Relaxed structures: GeBrAt

In GeBrAt, one At atom in 9 was replaced by Se, Te or I. All runs used one cell of 27 atoms, in which the atoms and the lattice relaxed.

GeBrAt (P3m1), relaxed in r2SCAN+rVV10 (our DFT code):
{"group": "P3m1", "cell": {"a": 4.181, "c": 6.66}, "sites": [["At", "1b", "1/3", "2/3", 0.7199], ["Br", "1c", "2/3", "1/3", 0.2294], ["Ge", "1a", 0, 0, 0.9986]]}

GeBrAt (P3m1), relaxed in rVV10 (our DFT code):
{"group": "P3m1", "cell": {"a": 4.243, "c": 6.644}, "sites": [["At", "1b", "1/3", "2/3", 0.2875], ["Br", "1c", "2/3", "1/3", 0.7639], ["Ge", "1a", 0, 0, 0.0006]]}

GeBrAt (P3m1), relaxed in rev-vdW-DF2 (CP2K):
{"group": "P3m1", "cell": {"a": 4.254, "c": 6.708}, "sites": [["At", "1b", "1/3", "2/3", 0.2838], ["Br", "1c", "2/3", "1/3", 0.7669], ["Ge", "1a", 0, 0, 0.0014]]}

Se substituting for At in GeBrAt (P3m1), 1 in 9, relaxed in r2SCAN+rVV10 (our DFT code):
{"group": "R3m", "cell": {"a": 12.351, "c": 19.959}, "sites": [["At", "3a", 0, 0, 0.3488], ["At", "3a", 0, 0, 0.6836], ["At", "18c", 0.0002, 0.3296, 0.0155], ["Br", "9b", 0.104, 0.2081, 0.8569], ["Br", "9b", 0.1072, 0.5536, 0.8571], ["Br", "9b", 0.1108, 0.2215, 0.5225], ["Ge", "9b", 0.2009, 0.1004, 0.1016], ["Ge", "9b", 0.2154, 0.1077, 0.7816], ["Ge", "9b", 0.2206, 0.4412, 0.1091], ["Se", "3a", 0, 0, 0.0317]]}

Se substituting for At in GeBrAt (P3m1), 1 in 9, relaxed in rVV10 (our DFT code):
{"group": "R3m", "cell": {"a": 12.583, "c": 19.856}, "sites": [["At", "3a", 0, 0, 0.0149], ["At", "3a", 0, 0, 0.6802], ["At", "18c", 0.0001, 0.3305, 0.3469], ["Br", "9b", 0.1059, 0.2119, 0.1922], ["Br", "9b", 0.1081, 0.554, 0.1926], ["Br", "9b", 0.1105, 0.221, 0.8575], ["Ge", "9b", 0.2013, 0.1007, 0.4347], ["Ge", "9b", 0.2162, 0.1081, 0.1148], ["Ge", "9b", 0.2209, 0.4419, 0.443], ["Se", "3a", 0, 0, 0.3623]]}

Se substituting for At in GeBrAt (P3m1), 1 in 9, relaxed in rev-vdW-DF2 (CP2K):
{"group": "R3m", "cell": {"a": 12.582, "c": 20.1}, "sites": [["At", "3a", 0, 0, 0.3479], ["At", "3a", 0, 0, 0.6817], ["At", "18c", 0.0003, 0.3303, 0.0144], ["Br", "9b", 0.1062, 0.2125, 0.8574], ["Br", "9b", 0.1085, 0.5542, 0.8588], ["Br", "9b", 0.1105, 0.221, 0.5234], ["Ge", "9b", 0.2015, 0.1007, 0.1027], ["Ge", "9b", 0.2165, 0.1083, 0.7803], ["Ge", "9b", 0.221, 0.4419, 0.1095], ["Se", "3a", 0, 0, 0.0316]]}

Te substituting for At in GeBrAt (P3m1), 1 in 9, relaxed in r2SCAN+rVV10 (our DFT code):
{"group": "R3m", "cell": {"a": 12.413, "c": 19.948}, "sites": [["At", "3a", 0, 0, 0.3492], ["At", "3a", 0, 0, 0.685], ["At", "18c", 0.0016, 0.3347, 0.6834], ["Br", "9b", 0.1053, 0.2105, 0.8578], ["Br", "9b", 0.1061, 0.5531, 0.8559], ["Br", "9b", 0.1104, 0.2208, 0.5227], ["Ge", "9b", 0.2077, 0.1039, 0.1001], ["Ge", "9b", 0.2157, 0.1079, 0.782], ["Ge", "9b", 0.2209, 0.4418, 0.1114], ["Te", "3a", 0, 0, 0.0192]]}

Te substituting for At in GeBrAt (P3m1), 1 in 9, relaxed in rVV10 (our DFT code):
{"group": "R3m", "cell": {"a": 12.65, "c": 19.832}, "sites": [["At", "3a", 0, 0, 0.0161], ["At", "3a", 0, 0, 0.6807], ["At", "18c", 0.0005, 0.3338, 0.0147], ["Br", "9b", 0.1073, 0.2146, 0.1932], ["Br", "9b", 0.1075, 0.5538, 0.1912], ["Br", "9b", 0.1106, 0.2212, 0.8579], ["Ge", "9b", 0.2087, 0.1043, 0.4341], ["Ge", "9b", 0.2173, 0.1087, 0.1149], ["Ge", "9b", 0.2212, 0.4423, 0.4451], ["Te", "3a", 0, 0, 0.3502]]}

Te substituting for At in GeBrAt (P3m1), 1 in 9, relaxed in rev-vdW-DF2 (CP2K):
{"group": "R3m", "cell": {"a": 12.65, "c": 20.04}, "sites": [["At", "3a", 0, 0, 0.0168], ["At", "3a", 0, 0, 0.6817], ["At", "18c", 0.0001, 0.3325, 0.3488], ["Br", "9b", 0.1072, 0.2144, 0.1924], ["Br", "9b", 0.1086, 0.5543, 0.1903], ["Br", "9b", 0.1107, 0.2214, 0.8569], ["Ge", "9b", 0.2086, 0.1043, 0.4351], ["Ge", "9b", 0.2178, 0.1089, 0.1143], ["Ge", "9b", 0.2212, 0.4425, 0.4447], ["Te", "3a", 0, 0, 0.3517]]}

I substituting for At in GeBrAt (P3m1), 1 in 9, relaxed in r2SCAN+rVV10 (our DFT code):
{"group": "R3m", "cell": {"a": 12.515, "c": 19.982}, "sites": [["At", "3a", 0, 0, 0.0174], ["At", "3a", 0, 0, 0.6841], ["At", "18c", 0.0001, 0.3328, 0.3507], ["Br", "9b", 0.1097, 0.5548, 0.854], ["Br", "9b", 0.1108, 0.5554, 0.5207], ["Br", "9b", 0.1108, 0.5554, 0.1879], ["Ge", "9b", 0.2219, 0.4438, 0.7767], ["Ge", "9b", 0.222, 0.4439, 0.1111], ["Ge", "9b", 0.2222, 0.4444, 0.4436], ["I", "3a", 0, 0, 0.3559]]}

I substituting for At in GeBrAt (P3m1), 1 in 9, relaxed in rVV10 (our DFT code):
{"group": "R3m", "cell": {"a": 12.735, "c": 19.845}, "sites": [["At", "3a", 0, 0, 0.0149], ["At", "3a", 0, 0, 0.6818], ["At", "18c", 0.0001, 0.3328, 0.3484], ["Br", "9b", 0.1099, 0.5549, 0.8563], ["Br", "9b", 0.1106, 0.5553, 0.1901], ["Br", "9b", 0.1109, 0.5554, 0.5229], ["Ge", "9b", 0.2221, 0.4442, 0.777], ["Ge", "9b", 0.2221, 0.4443, 0.1111], ["Ge", "9b", 0.2222, 0.4444, 0.4437], ["I", "3a", 0, 0, 0.3534]]}

I substituting for At in GeBrAt (P3m1), 1 in 9, relaxed in rev-vdW-DF2 (CP2K):
{"group": "R3m", "cell": {"a": 12.74, "c": 20.108}, "sites": [["At", "3a", 0, 0, 0.0159], ["At", "3a", 0, 0, 0.6826], ["At", "18c", 0.0001, 0.3327, 0.3495], ["Br", "9b", 0.11, 0.555, 0.8554], ["Br", "9b", 0.1105, 0.5553, 0.189], ["Br", "9b", 0.1109, 0.5555, 0.522], ["Ge", "9b", 0.2221, 0.4441, 0.7768], ["Ge", "9b", 0.2221, 0.111, 0.777], ["Ge", "9b", 0.2222, 0.4444, 0.1109], ["I", "3a", 0, 0, 0.3547]]}
